Relaxed structures: Ibam SiS2(110) on R-3m CuCrO2(11-20)

3 cells of SiS2(110) on 3 of CuCrO2(11-20), with [1-11] along [1-10-1]; the film is strained by −0.3% and −4.4% in the plane and +1.4% along its normal. The learned potential PET-MAD placed the film on the substrate, for up to three pairs of terminations. DFT then relaxed up to 6 Å on each side of the interface, with the rest of the substrate held and the rest of the film rigid, and the same atoms of each slab alone.

The strained slab of Ibam SiS2(110) alone (48 S and 24 Si atoms), relaxed in r2SCAN+rVV10:
72
Lattice="1.6421 5.7314 0 -13.5353 5.7314 0 0 0 32" pbc="T T F"
S -8.966 3.879 6.982
S -3.36 5.789 6.982
S -12.931 7.699 6.982
S -2.616 2.591 8.309
S -6.58 6.412 8.309
S -10.544 10.232 8.309
Si -0.515 2.783 8.597
Si -10.085 4.693 8.597
Si -2.508 4.698 8.597
Si -12.079 6.609 8.597
Si -4.479 6.604 8.597
Si -6.472 8.519 8.597
S -6.009 2.984 8.861
S -0.403 4.894 8.861
S -9.974 6.805 8.861
S 0.335 1.69 10.217
S -3.629 5.511 10.217
S -7.594 9.332 10.217
S -2.882 2.342 11.967
S -6.847 6.163 11.967
S -10.811 9.984 11.967
S -6.169 2.899 13.142
S -0.563 4.81 13.142
S -10.133 6.72 13.142
Si -2.113 1.162 13.564
Si -4.092 3.068 13.562
Si -6.077 4.982 13.564
Si -8.056 6.889 13.562
Si -10.042 8.803 13.564
Si -12.02 10.71 13.562
S -0.036 1.329 13.99
S -4.001 5.15 13.99
S -7.965 8.971 13.99
S -3.34 1.87 15.153
S -7.304 5.691 15.153
S -11.268 9.512 15.153
S -1.008 4.317 16.85
S -10.579 6.228 16.85
S -4.973 8.138 16.85
S -0.344 1.04 18.02
S -4.308 4.861 18.02
S -8.273 8.682 18.02
Si -0.252 3.123 18.442
Si -9.823 5.034 18.442
Si -2.231 5.03 18.441
Si -11.802 6.94 18.441
Si -4.216 6.944 18.442
Si -6.195 8.851 18.441
S -7.746 5.202 18.869
S -2.14 7.112 18.869
S -11.71 9.023 18.869
S -1.479 3.832 20.031
S -11.05 5.742 20.031
S -5.443 7.653 20.031
S -0.753 0.649 21.796
S -4.718 4.47 21.796
S -8.682 8.291 21.796
S -7.94 5.092 23.166
S -2.334 7.002 23.166
S -11.905 8.913 23.166
Si -1.871 1.47 23.412
Si -3.86 3.383 23.413
Si -5.835 5.291 23.412
Si -7.824 7.204 23.413
Si -9.8 9.112 23.412
Si -11.789 11.025 23.413
S -1.76 3.578 23.688
S -11.331 5.489 23.688
S -5.725 7.399 23.688
S -4.982 4.2 25.03
S 0.624 6.11 25.03
S -8.947 8.021 25.03
